Relaxed structures from a DFT study of gaseous RuCpEt(CO); name: carbonyl(cyclopentadienyl)(ethyl)ruthenium

They can include metastable forms and fragments. An ion may have rearranged or come apart. Learned potentials proposed many of the starting structures.

The cation of RuCpEt(CO) (8 C, 10 H, 1 O and 1 Ru atoms, charge +1, doublet), relaxed in ωB97X-D3(BJ):
20
pbc="F F F"
Ru 0.269 0.295 -0.358
C 0.07 -1.278 1.22
C 0.939 -0.273 1.734
C 2.089 -0.202 0.891
C 1.906 -1.121 -0.183
C 0.645 -1.798 0.02
H -0.878 -1.587 1.659
H 0.769 0.322 2.632
H 2.935 0.474 1.021
H 2.615 -1.322 -0.987
H 0.242 -2.603 -0.593
C -1.506 1.767 -0.059
C -1.808 0.357 -0.436
H -1.857 2.064 0.939
H -1.769 2.514 -0.819
H -0.346 1.978 0.081
H -2.278 0.208 -1.413
H -2.298 -0.243 0.336
C 0.162 0.269 -2.279
O 0.099 0.176 -3.406

The anion of RuCpEt(CO) (8 C, 10 H, 1 O and 1 Ru atoms, charge -1, doublet), relaxed in ωB97X-D3(BJ):
20
pbc="F F F"
Ru -0.16 -0.81 0.092
C -1.619 0.498 1.342
C -1.039 -0.514 2.173
C 0.369 -0.285 2.249
C 0.662 0.861 1.441
C -0.566 1.334 0.884
H -2.675 0.601 1.094
H -1.583 -1.314 2.678
H 1.082 -0.857 2.843
H 1.646 1.305 1.29
H -0.674 2.181 0.205
C 1.051 0.987 -2.131
C 0.701 -0.474 -1.813
H 0.141 1.61 -2.195
H 1.685 1.436 -1.345
H 1.594 1.109 -3.093
H 0.106 -0.885 -2.649
H 1.639 -1.073 -1.808
C -0.912 -2.358 -0.466
O -1.45 -3.353 -0.789
